Relaxed structures from a DFT study of interstitial B at the 1/2⟨111⟩ screw dislocation in Ta (Im-3m)

They can include metastable forms and reference structures, such as a clean host or a free molecule. Learned potentials proposed many of the starting structures, and made any amorphous part.

The defect in the dipole's cell (BTa405), relaxed in PBEsol with the first 213 atoms held:
406
Lattice="20.1175 -20.9409 1.3583 20.1175 20.9409 -1.3583 0 0 8.5265" pbc="T T T"
Ta 20.804 17.443 -1.094
Ta 11.43 10.471 -0.601
Ta 15.443 8.143 -0.408
Ta 15.443 12.799 -0.393
Ta 23.48 12.792 -0.355
Ta 19.456 10.471 -0.34
Ta 19.46 15.12 -0.248
Ta 6.075 5.815 -0.018
Ta 15.485 -1.178 0.117
Ta 10.098 3.543 0.249
Ta 4.705 -1.177 0.336
Ta 10.095 8.146 0.263
Ta 27.534 -8.144 0.534
Ta 11.452 -3.509 0.509
Ta 14.115 5.815 0.529
Ta 14.104 10.471 0.475
Ta 18.118 8.146 0.607
Ta 18.118 12.797 0.62
Ta 8.746 1.156 0.714
Ta 4.737 3.485 0.741
Ta 22.138 15.115 0.682
Ta 18.129 3.491 0.756
Ta 7.401 -5.836 0.891
Ta 14.124 1.143 0.868
Ta 18.154 -1.172 1.024
Ta 8.749 5.826 1.104
Ta 18.168 -5.827 1.238
Ta 3.366 -3.504 1.169
Ta 7.351 -1.213 1.179
Ta 22.187 -12.796 1.279
Ta 22.187 -8.145 1.292
Ta 14.141 -3.52 1.258
Ta 26.201 -10.47 1.424
Ta 12.771 8.145 1.365
Ta 12.771 12.797 1.38
Ta 3.385 1.16 1.489
Ta 12.771 3.489 1.484
Ta 16.779 10.472 1.513
Ta 30.212 -8.145 1.636
Ta 10.095 -5.832 1.634
Ta 10.096 -1.192 1.639
Ta 16.785 5.818 1.579
Ta 20.796 12.794 1.581
Ta 16.786 15.125 1.607
Ta 24.825 15.109 1.56
Ta 20.804 17.443 1.748
Ta 16.803 1.158 1.829
Ta 7.421 3.49 1.853
Ta 6.049 -3.521 2.023
Ta 16.823 -3.507 2.117
Ta 12.84 -1.213 2.105
Ta 20.849 -10.471 2.239
Ta 20.847 -5.822 2.173
Ta 11.442 5.825 2.249
Ta 11.43 10.471 2.241
Ta 24.862 -12.799 2.291
Ta 16.826 -8.151 2.261
Ta 24.862 -8.143 2.306
Ta 2.035 -1.172 2.281
Ta 12.789 -5.837 2.379
Ta 6.066 1.143 2.444
Ta 15.443 8.143 2.435
Ta 15.443 12.799 2.449
Ta 28.875 -10.47 2.5
Ta 19.456 10.471 2.502
Ta 23.48 12.792 2.488
Ta 11.444 1.152 2.59
Ta 15.453 3.483 2.594
Ta 19.46 15.12 2.594
Ta 8.739 -3.509 2.764
Ta 6.075 5.815 2.825
Ta 19.502 -3.498 3.03
Ta 15.485 -1.178 2.959
Ta 23.519 -15.124 3.134
Ta 10.098 3.543 3.091
Ta 10.095 8.146 3.105
Ta 23.526 -10.471 3.228
Ta 19.508 -8.149 3.173
Ta 15.482 -5.833 3.197
Ta 23.52 -5.817 3.162
Ta 4.705 -1.177 3.178
Ta 14.104 10.471 3.317
Ta 27.534 -12.796 3.361
Ta 27.534 -8.144 3.376
Ta 11.452 -3.509 3.352
Ta 14.115 5.815 3.371
Ta 18.118 8.146 3.449
Ta 18.118 12.796 3.462
Ta 22.138 15.115 3.524
Ta 8.746 1.156 3.556
Ta 4.737 3.485 3.583
Ta 18.129 3.491 3.598
Ta 7.401 -5.836 3.733
Ta 14.124 1.143 3.71
Ta 22.175 -17.45 3.944
Ta 18.154 -1.172 3.866
Ta 8.749 5.826 3.946
Ta 3.366 -3.504 4.011
Ta 7.351 -1.213 4.021
Ta 22.187 -12.796 4.121
Ta 22.187 -8.145 4.134
Ta 18.168 -5.827 4.08
Ta 14.141 -3.52 4.1
Ta 12.771 8.145 4.207
Ta 12.771 12.797 4.222
Ta 26.201 -10.47 4.266
Ta 3.385 1.16 4.331
Ta 12.771 3.489 4.326
Ta 16.785 5.818 4.422
Ta 16.779 10.472 4.355
Ta 20.796 12.794 4.423
Ta 16.786 15.125 4.449
Ta 24.825 15.109 4.402
Ta 30.211 -8.145 4.478
Ta 10.095 -5.832 4.476
Ta 10.096 -1.192 4.481
Ta 20.804 17.443 4.59
Ta 16.803 1.158 4.671
Ta 7.421 3.49 4.695
Ta 6.049 -3.521 4.865
Ta 12.84 -1.213 4.947
Ta 20.846 -5.822 5.015
Ta 16.823 -3.507 4.959
Ta 24.862 -12.799 5.134
Ta 20.849 -10.471 5.081
Ta 16.826 -8.151 5.103
Ta 24.862 -8.143 5.149
Ta 2.035 -1.172 5.123
Ta 11.441 5.825 5.091
Ta 11.43 10.471 5.083
Ta 12.789 -5.837 5.221
Ta 28.875 -10.47 5.342
Ta 6.066 1.143 5.286
Ta 15.443 8.143 5.277
Ta 19.456 10.471 5.344
Ta 15.443 12.799 5.292
Ta 23.48 12.792 5.33
Ta 11.444 1.152 5.432
Ta 15.453 3.483 5.436
Ta 19.46 15.12 5.436
Ta 8.739 -3.509 5.606
Ta 6.075 5.815 5.667
Ta 15.485 -1.178 5.801
Ta 19.502 -3.498 5.872
Ta 10.098 3.543 5.934
Ta 10.094 8.146 5.947
Ta 23.519 -15.124 5.976
Ta 19.508 -8.149 6.015
Ta 15.482 -5.833 6.039
Ta 23.52 -5.817 6.004
Ta 4.705 -1.177 6.02
Ta 23.526 -10.471 6.07
Ta 27.534 -12.796 6.204
Ta 27.534 -8.144 6.218
Ta 11.452 -3.509 6.194
Ta 14.115 5.815 6.213
Ta 14.104 10.471 6.159
Ta 18.118 8.146 6.291
Ta 18.118 12.796 6.304
Ta 8.746 1.156 6.398
Ta 4.736 3.485 6.425
Ta 18.129 3.491 6.441
Ta 22.138 15.115 6.365
Ta 7.401 -5.836 6.575
Ta 14.124 1.143 6.553
Ta 18.154 -1.172 6.708
Ta 22.175 -17.45 6.786
Ta 8.749 5.826 6.788
Ta 18.168 -5.827 6.922
Ta 3.366 -3.504 6.854
Ta 14.141 -3.52 6.942
Ta 7.351 -1.213 6.863
Ta 22.187 -12.796 6.963
Ta 22.187 -8.145 6.976
Ta 12.771 8.145 7.049
Ta 26.201 -10.47 7.108
Ta 12.771 12.797 7.063
Ta 3.385 1.16 7.173
Ta 12.771 3.489 7.168
Ta 16.779 10.472 7.197
Ta 24.825 15.109 7.244
Ta 30.211 -8.145 7.32
Ta 10.095 -5.832 7.318
Ta 10.096 -1.192 7.323
Ta 16.785 5.818 7.263
Ta 20.796 12.794 7.264
Ta 16.786 15.125 7.291
Ta 16.803 1.158 7.513
Ta 7.421 3.49 7.536
Ta 6.049 -3.521 7.707
Ta 16.823 -3.507 7.802
Ta 12.839 -1.213 7.789
Ta 20.849 -10.471 7.924
Ta 16.826 -8.151 7.946
Ta 20.847 -5.822 7.858
Ta 11.442 5.825 7.933
Ta 24.862 -12.799 7.976
Ta 24.862 -8.143 7.991
Ta 2.035 -1.172 7.965
Ta 12.789 -5.837 8.063
Ta 6.066 1.143 8.128
Ta 28.875 -10.47 8.185
Ta 11.444 1.152 8.274
Ta 15.453 3.483 8.277
Ta 8.739 -3.509 8.448
Ta 19.502 -3.498 8.715
Ta 23.519 -15.124 8.819
Ta 23.52 -5.817 8.846
Ta 23.526 -10.471 8.913
Ta 19.508 -8.149 8.858
Ta 15.482 -5.833 8.882
Ta 27.534 -12.796 9.046
Ta 22.175 -17.45 9.629
Ta 27.521 10.468 -0.523
Ta 19.454 5.825 -0.271
Ta 23.471 8.161 -0.348
Ta 23.449 3.505 -0.201
Ta 19.47 1.162 -0.061
Ta 34.371 3.519 -0.146
Ta 19.482 19.771 -0.015
Ta 23.491 -1.17 0.085
Ta 30.211 1.239 0.257
B 30.21 3.507 0.261
Ta 30.211 5.765 0.265
Ta 27.538 -3.488 0.413
Ta 36.932 -1.171 0.395
Ta 26.165 8.155 0.509
Ta 26.171 12.793 0.497
Ta 11.443 -8.152 0.596
Ta 22.137 10.477 0.601
Ta 32.986 1.204 0.658
Ta 26.052 3.518 0.661
Ta 22.121 5.837 0.674
Ta 31.556 -5.824 0.795
Ta 18.131 17.447 0.792
Ta 22.133 1.16 0.891
Ta 26.176 -1.149 1.04
Ta 32.941 5.838 0.96
Ta 22.175 -3.495 1.147
Ta 18.184 -15.105 1.203
Ta 35.567 -3.487 1.155
Ta 31.565 -1.142 1.185
Ta 18.169 -10.467 1.298
Ta 28.861 8.156 1.316
Ta 14.141 -12.786 1.381
Ta 14.135 -8.149 1.408
Ta 26.192 -5.815 1.369
Ta 35.622 1.159 1.531
Ta 24.824 10.477 1.488
Ta 10.094 -10.474 1.629
Ta 30.213 -3.538 1.649
Ta 28.581 3.498 1.635
Ta 24.786 5.848 1.574
Ta 20.791 8.155 1.574
Ta 20.793 3.499 1.721
Ta 24.781 1.161 1.814
Ta 20.835 -19.781 1.904
Ta 34.23 -5.815 1.917
Ta 31.604 3.518 1.947
Ta 20.823 -1.17 1.971
Ta 16.856 -17.439 2.07
Ta 20.851 -15.117 2.143
Ta 28.864 -1.151 2.144
Ta 31.556 8.145 2.058
Ta 16.833 -12.782 2.237
Ta 24.853 -3.486 2.15
Ta 34.241 -1.145 2.279
Ta 27.518 10.474 2.319
Ta 12.784 -10.474 2.421
Ta 38.285 1.163 2.445
Ta 27.451 5.888 2.43
Ta 28.866 -5.823 2.492
Ta 23.469 8.161 2.493
Ta 23.447 3.507 2.649
Ta 19.452 5.825 2.572
Ta 8.746 -8.152 2.665
Ta 27.407 1.157 2.723
Ta 34.317 3.518 2.688
Ta 19.47 1.161 2.782
Ta 19.483 19.772 2.826
Ta 32.883 -3.485 2.892
Ta 23.492 -1.166 2.925
Ta 19.515 -17.442 2.984
Ta 30.178 1.196 3.118
Ta 30.194 5.837 3.121
Ta 15.501 -15.096 3.151
Ta 19.513 -12.788 3.154
Ta 36.924 -1.167 3.237
Ta 15.478 -10.468 3.251
Ta 27.539 -3.49 3.256
Ta 26.172 12.791 3.34
Ta 11.441 -8.155 3.438
Ta 26.16 8.166 3.356
Ta 22.136 10.476 3.443
Ta 32.964 1.215 3.493
Ta 26.122 3.519 3.528
Ta 22.12 5.837 3.517
Ta 31.556 -5.823 3.637
Ta 18.131 17.449 3.635
Ta 22.134 1.163 3.733
Ta 32.927 5.84 3.796
Ta 26.172 -1.158 3.894
Ta 18.179 -15.108 4.046
Ta 22.176 -3.492 3.989
Ta 35.568 -3.489 3.996
Ta 31.559 -1.14 4.029
Ta 18.168 -10.468 4.14
Ta 14.136 -12.784 4.218
Ta 14.134 -8.15 4.249
Ta 26.193 -5.816 4.211
Ta 28.862 8.154 4.161
Ta 28.819 3.511 4.329
Ta 24.824 10.476 4.332
Ta 35.617 1.165 4.368
Ta 24.803 5.844 4.416
Ta 20.791 8.156 4.417
Ta 10.095 -10.476 4.469
Ta 30.209 -3.534 4.492
Ta 20.796 3.499 4.563
Ta 20.834 -19.779 4.745
Ta 24.805 1.167 4.66
Ta 31.603 3.509 4.719
Ta 34.23 -5.816 4.759
Ta 20.822 -1.169 4.814
Ta 16.844 -17.437 4.911
Ta 31.56 8.154 4.9
Ta 20.85 -15.117 4.985
Ta 24.855 -3.487 4.995
Ta 28.862 -1.137 4.988
Ta 16.831 -12.785 5.079
Ta 34.25 -1.158 5.118
Ta 27.517 10.476 5.162
Ta 12.788 -10.465 5.263
Ta 28.866 -5.822 5.334
Ta 38.288 1.162 5.286
Ta 27.495 5.84 5.257
Ta 23.475 8.158 5.337
Ta 19.455 5.825 5.414
Ta 8.747 -8.153 5.507
Ta 27.458 1.213 5.543
Ta 23.461 3.507 5.483
Ta 34.301 3.52 5.514
Ta 19.473 1.163 5.624
Ta 32.882 -3.492 5.733
Ta 19.483 19.771 5.668
Ta 19.509 -17.442 5.825
Ta 23.499 -1.166 5.77
Ta 30.244 1.195 5.921
Ta 30.227 5.838 5.935
Ta 15.502 -15.098 5.991
Ta 19.515 -12.787 5.995
Ta 15.482 -10.465 6.092
Ta 27.537 -3.485 6.097
Ta 36.931 -1.169 6.081
Ta 26.171 8.157 6.199
Ta 26.172 12.791 6.183
Ta 11.441 -8.153 6.28
Ta 33.014 1.157 6.311
Ta 22.138 10.475 6.285
Ta 26.107 3.517 6.353
Ta 22.126 5.834 6.358
Ta 31.556 -5.825 6.479
Ta 18.132 17.446 6.477
Ta 22.139 1.164 6.572
Ta 32.97 5.888 6.623
Ta 26.181 -1.146 6.732
Ta 22.176 -3.493 6.832
Ta 35.569 -3.488 6.84
Ta 18.185 -15.105 6.886
Ta 31.559 -1.157 6.874
Ta 18.169 -10.467 6.982
Ta 28.866 8.145 7.004
Ta 14.145 -12.775 7.06
Ta 14.134 -8.151 7.092
Ta 26.192 -5.815 7.053
Ta 28.817 3.517 7.101
Ta 35.641 1.159 7.213
Ta 24.828 10.474 7.173
Ta 10.093 -10.476 7.314
Ta 30.204 -3.54 7.335
Ta 24.803 5.846 7.256
Ta 20.793 8.155 7.258
Ta 20.79 3.499 7.404
Ta 31.84 3.497 7.413
Ta 24.8 1.16 7.497
Ta 20.835 -19.781 7.587
Ta 34.231 -5.817 7.602
Ta 16.859 -17.437 7.746
Ta 20.824 -1.17 7.654
Ta 31.562 8.156 7.747
Ta 20.853 -15.117 7.827
Ta 24.856 -3.485 7.835
Ta 28.857 -1.138 7.833
Ta 16.836 -12.782 7.922
Ta 34.247 -1.15 7.972
Ta 12.788 -10.467 8.106
Ta 38.29 1.16 8.127
Ta 27.481 5.838 8.091
Ta 28.865 -5.824 8.176
Ta 8.748 -8.155 8.35
Ta 27.437 1.203 8.378
Ta 32.884 -3.49 8.575
Ta 19.513 -17.442 8.667
Ta 15.518 -15.094 8.833
Ta 19.515 -12.788 8.838
Ta 15.483 -10.465 8.936

The host after the guest has left (Ta405), relaxed in PBEsol with the first 204 atoms held:
405
Lattice="20.1175 -20.9409 1.3583 20.1175 20.9409 -1.3583 0 0 8.5265" pbc="T T T"
Ta 20.804 17.443 -1.094
Ta 15.443 8.143 -0.408
Ta 23.48 12.792 -0.355
Ta 19.456 10.471 -0.34
Ta 19.46 15.12 -0.248
Ta 6.075 5.815 -0.018
Ta 15.485 -1.178 0.117
Ta 10.098 3.543 0.249
Ta 4.705 -1.177 0.336
Ta 10.095 8.146 0.263
Ta 11.452 -3.509 0.509
Ta 14.115 5.815 0.529
Ta 14.104 10.471 0.475
Ta 26.17 12.791 0.496
Ta 11.443 -8.153 0.598
Ta 18.118 8.146 0.607
Ta 22.138 10.472 0.596
Ta 18.118 12.797 0.62
Ta 8.746 1.156 0.714
Ta 4.737 3.485 0.741
Ta 22.138 15.115 0.682
Ta 18.129 3.491 0.756
Ta 7.401 -5.836 0.891
Ta 14.124 1.143 0.868
Ta 8.749 5.826 1.104
Ta 18.168 -5.827 1.238
Ta 3.366 -3.504 1.169
Ta 7.351 -1.213 1.179
Ta 22.187 -12.796 1.279
Ta 18.167 -10.471 1.303
Ta 14.141 -3.52 1.258
Ta 14.135 -8.151 1.41
Ta 12.771 8.145 1.365
Ta 3.385 1.16 1.489
Ta 12.771 3.489 1.484
Ta 16.779 10.472 1.513
Ta 10.095 -5.832 1.634
Ta 10.096 -1.192 1.639
Ta 16.785 5.818 1.579
Ta 20.797 8.15 1.568
Ta 20.796 12.794 1.581
Ta 24.825 15.109 1.56
Ta 20.804 17.443 1.748
Ta 16.803 1.158 1.829
Ta 20.829 -19.777 1.908
Ta 7.421 3.49 1.853
Ta 6.049 -3.521 2.023
Ta 20.845 -15.119 2.147
Ta 16.823 -3.507 2.117
Ta 12.84 -1.213 2.105
Ta 20.849 -10.471 2.239
Ta 11.442 5.825 2.249
Ta 24.862 -12.799 2.291
Ta 16.826 -8.151 2.261
Ta 2.035 -1.172 2.281
Ta 12.789 -5.837 2.379
Ta 6.066 1.143 2.444
Ta 15.443 8.143 2.435
Ta 19.456 10.471 2.502
Ta 23.48 12.792 2.488
Ta 11.444 1.152 2.59
Ta 15.453 3.483 2.594
Ta 19.46 15.12 2.594
Ta 8.746 -8.153 2.663
Ta 8.739 -3.509 2.764
Ta 6.075 5.815 2.825
Ta 15.485 -1.178 2.959
Ta 23.519 -15.124 3.134
Ta 10.098 3.543 3.091
Ta 10.095 8.146 3.105
Ta 19.509 -12.793 3.16
Ta 23.526 -10.471 3.228
Ta 19.508 -8.149 3.173
Ta 15.482 -5.833 3.197
Ta 4.705 -1.177 3.178
Ta 15.481 -10.47 3.261
Ta 14.104 10.471 3.317
Ta 26.17 12.791 3.339
Ta 27.534 -12.796 3.361
Ta 11.443 -8.153 3.44
Ta 11.452 -3.509 3.352
Ta 14.115 5.815 3.371
Ta 18.118 8.146 3.449
Ta 22.138 10.472 3.438
Ta 18.118 12.796 3.462
Ta 22.138 15.115 3.524
Ta 8.746 1.156 3.556
Ta 4.737 3.485 3.583
Ta 18.129 3.491 3.598
Ta 7.401 -5.836 3.733
Ta 14.124 1.143 3.71
Ta 22.175 -17.45 3.944
Ta 8.749 5.826 3.946
Ta 3.366 -3.504 4.011
Ta 7.351 -1.213 4.021
Ta 22.187 -12.796 4.121
Ta 18.167 -10.471 4.145
Ta 18.168 -5.827 4.08
Ta 14.141 -3.52 4.1
Ta 12.771 8.145 4.207
Ta 14.135 -8.151 4.252
Ta 3.385 1.16 4.331
Ta 12.771 3.489 4.326
Ta 16.785 5.818 4.422
Ta 20.797 8.15 4.41
Ta 16.779 10.472 4.355
Ta 20.796 12.794 4.423
Ta 24.825 15.109 4.402
Ta 10.095 -5.832 4.476
Ta 10.096 -1.192 4.481
Ta 20.804 17.443 4.59
Ta 16.803 1.158 4.671
Ta 7.421 3.49 4.695
Ta 20.829 -19.777 4.751
Ta 6.049 -3.521 4.865
Ta 12.84 -1.213 4.947
Ta 20.845 -15.119 4.989
Ta 16.823 -3.507 4.959
Ta 24.862 -12.799 5.134
Ta 20.849 -10.471 5.081
Ta 16.826 -8.151 5.103
Ta 2.035 -1.172 5.123
Ta 11.441 5.825 5.091
Ta 12.789 -5.837 5.221
Ta 6.066 1.143 5.286
Ta 15.443 8.143 5.277
Ta 19.456 10.471 5.344
Ta 23.48 12.792 5.33
Ta 11.444 1.152 5.432
Ta 15.453 3.483 5.436
Ta 19.46 15.12 5.436
Ta 8.746 -8.153 5.505
Ta 8.739 -3.509 5.606
Ta 6.075 5.815 5.667
Ta 15.485 -1.178 5.801
Ta 10.098 3.543 5.934
Ta 10.094 8.146 5.947
Ta 23.519 -15.124 5.976
Ta 19.509 -12.793 6.002
Ta 19.508 -8.149 6.015
Ta 15.482 -5.833 6.039
Ta 4.705 -1.177 6.02
Ta 15.481 -10.47 6.103
Ta 23.526 -10.471 6.07
Ta 27.534 -12.796 6.204
Ta 11.452 -3.509 6.194
Ta 14.115 5.815 6.213
Ta 14.104 10.471 6.159
Ta 26.17 12.791 6.181
Ta 11.443 -8.153 6.282
Ta 18.118 8.146 6.291
Ta 22.138 10.472 6.28
Ta 18.118 12.796 6.304
Ta 8.746 1.156 6.398
Ta 4.736 3.485 6.425
Ta 18.129 3.491 6.441
Ta 22.138 15.115 6.365
Ta 7.401 -5.836 6.575
Ta 14.124 1.143 6.553
Ta 22.175 -17.45 6.786
Ta 8.749 5.826 6.788
Ta 18.168 -5.827 6.922
Ta 3.366 -3.504 6.854
Ta 14.141 -3.52 6.942
Ta 7.351 -1.213 6.863
Ta 22.187 -12.796 6.963
Ta 18.167 -10.471 6.987
Ta 12.771 8.145 7.049
Ta 14.135 -8.151 7.094
Ta 3.385 1.16 7.173
Ta 12.771 3.489 7.168
Ta 16.779 10.472 7.197
Ta 24.825 15.109 7.244
Ta 10.095 -5.832 7.318
Ta 10.096 -1.192 7.323
Ta 16.785 5.818 7.263
Ta 20.797 8.15 7.252
Ta 20.796 12.794 7.264
Ta 16.803 1.158 7.513
Ta 7.421 3.49 7.536
Ta 20.829 -19.777 7.593
Ta 6.049 -3.521 7.707
Ta 20.845 -15.119 7.831
Ta 16.823 -3.507 7.802
Ta 12.839 -1.213 7.789
Ta 20.849 -10.471 7.924
Ta 16.826 -8.151 7.946
Ta 11.442 5.825 7.933
Ta 24.862 -12.799 7.976
Ta 2.035 -1.172 7.965
Ta 12.789 -5.837 8.063
Ta 6.066 1.143 8.128
Ta 8.746 -8.153 8.347
Ta 11.444 1.152 8.274
Ta 15.453 3.483 8.277
Ta 8.739 -3.509 8.448
Ta 23.519 -15.124 8.819
Ta 19.508 -12.793 8.845
Ta 15.481 -10.47 8.946
Ta 23.526 -10.471 8.913
Ta 19.508 -8.149 8.858
Ta 15.482 -5.833 8.882
Ta 27.534 -12.796 9.046
Ta 22.175 -17.45 9.629
Ta 11.43 10.471 -0.601
Ta 27.517 10.471 -0.531
Ta 23.48 8.151 -0.363
Ta 15.443 12.799 -0.393
Ta 19.459 5.823 -0.274
Ta 23.482 3.508 -0.218
Ta 19.476 1.165 -0.066
Ta 34.257 3.521 -0.125
Ta 19.476 19.778 -0.01
Ta 30.21 1.193 0.259
Ta 30.211 5.833 0.265
Ta 27.535 -3.488 0.415
Ta 36.921 -1.159 0.41
Ta 27.534 -8.144 0.534
Ta 26.171 8.152 0.489
Ta 26.165 3.521 0.64
Ta 32.955 1.214 0.719
Ta 22.138 5.828 0.661
Ta 31.557 -5.825 0.795
Ta 18.13 17.451 0.797
Ta 22.152 1.173 0.875
Ta 18.154 -1.172 1.024
Ta 26.182 -1.142 1.03
Ta 32.905 5.837 1.007
Ta 22.177 -3.49 1.143
Ta 18.167 -15.114 1.217
Ta 35.569 -3.484 1.158
Ta 31.56 -1.155 1.186
Ta 22.188 -8.146 1.292
Ta 28.864 8.154 1.301
Ta 14.135 -12.79 1.402
Ta 26.201 -10.47 1.424
Ta 26.191 -5.814 1.37
Ta 28.854 3.51 1.389
Ta 12.771 12.797 1.38
Ta 24.824 5.834 1.543
Ta 24.825 10.471 1.479
Ta 10.094 -10.47 1.628
Ta 30.211 -8.145 1.636
Ta 30.208 -3.543 1.65
Ta 35.601 1.178 1.562
Ta 16.786 15.125 1.607
Ta 20.803 3.499 1.711
Ta 24.821 1.179 1.782
Ta 34.231 -5.815 1.917
Ta 20.829 -1.164 1.964
Ta 31.567 3.509 1.976
Ta 16.822 -17.436 2.087
Ta 24.853 -3.483 2.147
Ta 31.56 8.154 2.078
Ta 20.847 -5.822 2.173
Ta 28.862 -1.151 2.15
Ta 11.43 10.471 2.241
Ta 16.825 -12.791 2.253
Ta 24.862 -8.143 2.307
Ta 34.24 -1.142 2.297
Ta 27.517 10.472 2.311
Ta 12.789 -10.47 2.43
Ta 27.517 5.838 2.362
Ta 15.443 12.799 2.449
Ta 28.875 -10.47 2.5
Ta 28.864 -5.824 2.492
Ta 38.271 1.173 2.459
Ta 23.48 8.151 2.479
Ta 27.466 1.213 2.636
Ta 23.482 3.508 2.624
Ta 19.459 5.823 2.568
Ta 34.257 3.522 2.717
Ta 19.476 1.165 2.777
Ta 19.476 19.778 2.832
Ta 32.885 -3.49 2.889
Ta 23.503 -1.157 2.912
Ta 19.501 -17.442 2.993
Ta 19.502 -3.498 3.03
Ta 30.21 1.193 3.101
Ta 30.211 5.833 3.107
Ta 15.481 -15.108 3.18
Ta 23.52 -5.817 3.162
Ta 27.535 -3.488 3.257
Ta 36.921 -1.159 3.252
Ta 26.171 8.152 3.331
Ta 27.534 -8.144 3.376
Ta 26.165 3.521 3.482
Ta 22.138 5.828 3.503
Ta 31.557 -5.825 3.637
Ta 32.955 1.214 3.561
Ta 18.13 17.451 3.639
Ta 22.152 1.173 3.717
Ta 32.905 5.837 3.85
Ta 18.154 -1.172 3.866
Ta 26.182 -1.142 3.872
Ta 22.177 -3.49 3.985
Ta 35.569 -3.484 4
Ta 31.56 -1.155 4.028
Ta 18.167 -15.114 4.059
Ta 22.188 -8.146 4.134
Ta 28.864 8.154 4.143
Ta 14.135 -12.79 4.244
Ta 26.191 -5.814 4.212
Ta 28.854 3.51 4.231
Ta 12.771 12.797 4.222
Ta 26.201 -10.47 4.267
Ta 24.825 10.471 4.322
Ta 35.601 1.178 4.404
Ta 24.824 5.834 4.385
Ta 16.787 15.125 4.449
Ta 10.094 -10.47 4.471
Ta 30.211 -8.145 4.478
Ta 30.208 -3.543 4.492
Ta 24.821 1.179 4.624
Ta 20.803 3.499 4.553
Ta 34.231 -5.815 4.759
Ta 20.829 -1.164 4.806
Ta 31.567 3.509 4.818
Ta 16.822 -17.436 4.93
Ta 31.56 8.154 4.92
Ta 20.847 -5.822 5.015
Ta 24.853 -3.482 4.989
Ta 28.862 -1.151 4.992
Ta 16.825 -12.791 5.095
Ta 24.862 -8.143 5.149
Ta 34.24 -1.142 5.139
Ta 11.43 10.471 5.083
Ta 27.517 5.838 5.204
Ta 27.517 10.472 5.153
Ta 12.789 -10.47 5.272
Ta 28.875 -10.47 5.342
Ta 28.864 -5.824 5.335
Ta 38.271 1.173 5.302
Ta 23.48 8.151 5.322
Ta 15.443 12.799 5.291
Ta 19.459 5.823 5.41
Ta 27.466 1.213 5.479
Ta 23.482 3.508 5.466
Ta 19.476 1.165 5.619
Ta 34.257 3.521 5.56
Ta 32.885 -3.49 5.731
Ta 19.476 19.778 5.675
Ta 19.501 -17.442 5.836
Ta 23.503 -1.157 5.754
Ta 19.502 -3.498 5.872
Ta 30.21 1.193 5.943
Ta 30.211 5.833 5.949
Ta 15.481 -15.108 6.023
Ta 23.52 -5.817 6.004
Ta 27.535 -3.488 6.099
Ta 36.921 -1.159 6.094
Ta 27.534 -8.144 6.219
Ta 26.171 8.152 6.173
Ta 26.165 3.521 6.325
Ta 22.138 5.828 6.345
Ta 32.955 1.214 6.403
Ta 31.557 -5.825 6.479
Ta 18.13 17.451 6.481
Ta 22.152 1.173 6.559
Ta 18.154 -1.172 6.708
Ta 26.182 -1.142 6.714
Ta 32.905 5.837 6.692
Ta 22.176 -3.49 6.827
Ta 35.569 -3.484 6.842
Ta 18.167 -15.114 6.901
Ta 31.56 -1.155 6.87
Ta 22.188 -8.146 6.976
Ta 28.864 8.155 6.985
Ta 14.135 -12.789 7.087
Ta 26.201 -10.47 7.109
Ta 26.191 -5.814 7.054
Ta 28.854 3.51 7.073
Ta 12.771 12.797 7.064
Ta 35.601 1.178 7.246
Ta 24.824 5.834 7.228
Ta 24.825 10.471 7.164
Ta 10.094 -10.47 7.313
Ta 30.211 -8.145 7.32
Ta 30.208 -3.543 7.334
Ta 16.787 15.125 7.291
Ta 20.804 3.499 7.395
Ta 24.821 1.179 7.466
Ta 34.231 -5.815 7.601
Ta 20.829 -1.164 7.649
Ta 31.567 3.509 7.66
Ta 16.822 -17.436 7.772
Ta 24.853 -3.483 7.831
Ta 28.861 -1.151 7.835
Ta 31.56 8.154 7.762
Ta 16.825 -12.791 7.938
Ta 20.847 -5.822 7.858
Ta 24.862 -8.143 7.991
Ta 34.24 -1.142 7.981
Ta 27.517 5.838 8.046
Ta 12.789 -10.47 8.114
Ta 38.271 1.173 8.144
Ta 28.875 -10.47 8.184
Ta 28.864 -5.824 8.177
Ta 27.466 1.213 8.321
Ta 32.885 -3.49 8.573
Ta 23.503 -1.157 8.596
Ta 19.501 -17.442 8.678
Ta 19.502 -3.498 8.714
Ta 23.52 -5.817 8.846
Ta 15.481 -15.108 8.865
